Relaxed point defects in Zn2SnO4 (Imma)

Each is one defect in a periodic cell, named by the atoms that it adds and removes. Nearby atoms may have rearranged, and its site needn't be the most stable one. Unless it was free, the lattice is the bulk crystal's, which may come from another functional.

One interstitial Fe atom (FeO40Sn10Zn20, net moment 4 μB), relaxed in r2SCAN with the lattice free:
71
Lattice="0 0 8.8164 -9.0089 3.1535 -13.2246 15.0074 -15.7886 39.6737" pbc="T T T"
O -7.382 1.538 -8.789
Zn -4.973 1.573 -6.172
Zn -6.028 1.488 -3.092
O -3.004 -0.12 -2.378
O -4.522 1.576 0.047
Sn -5.949 -0.017 0.056
Sn 0.012 -0.039 0.141
Zn -3.022 -1.658 1.27
O 0.025 -0.055 2.152
O -3.153 0.024 2.351
Zn 0.002 -1.705 3.211
O -4.391 -1.562 4.437
O -1.585 -1.607 4.447
Sn -2.923 -0.016 4.38
O -3.046 -3.003 6.497
Zn 1.322 -1.605 6.526
Zn -1.582 -1.583 6.726
O -0.071 -3.043 6.804
O -0.055 -0.152 6.874
O -1.425 -4.713 8.855
Sn 0.009 -3.172 8.855
O -1.404 -1.601 8.877
O 1.419 -1.606 8.851
O -0.006 -6.201 10.846
O 0.036 -3.317 10.905
Zn 1.521 -4.749 11.022
Zn -1.428 -4.737 11.135
O 3.023 -3.286 11.227
Sn 2.939 -6.303 13.281
O 4.396 -4.765 13.258
O 1.603 -4.709 13.258
Zn 0.012 -4.663 14.495
O 3.109 -6.396 15.335
O 2.89 -3.078 15.335
O 0.143 -6.344 15.575
Zn 1.963 -7.893 15.869
Zn 2.999 -4.737 16.457
O 4.58 -7.868 17.667
Sn 5.99 -6.302 17.671
O 1.381 -4.758 17.661
Zn 3.018 -7.808 18.949
Zn 4.478 -4.725 19.838
O 2.976 -6.188 20.043
Zn 5.997 -7.769 20.844
Sn 3.025 -9.462 22.034
O 1.512 -7.896 22.088
O 4.372 -7.858 22.068
O 3.127 -9.364 24.095
Zn 4.677 -7.869 24.159
O 6.07 -6.431 24.436
O 6.054 -9.322 24.507
O 4.608 -11.058 26.404
O 7.389 -11.051 26.404
O 7.403 -7.873 26.51
Sn 5.987 -9.435 26.59
Zn 8.717 -11.071 27.791
O 5.974 -9.419 28.601
Zn 5.999 -11.055 29.586
Sn 8.921 -9.458 30.829
Sn 8.973 -12.647 30.851
O 7.544 -11.064 30.899
O 10.362 -11.041 30.948
Fe 5.999 -11.055 32.48
O 8.871 -12.745 32.912
O 11.817 -12.637 33.228
Zn 9.042 -11.033 33.84
O 10.644 -14.222 35.356
O 9.189 -12.625 37.636
Zn 11.964 -14.23 38.248
Zn 12.289 -14.192 41.015
O 13.463 -14.198 44.123
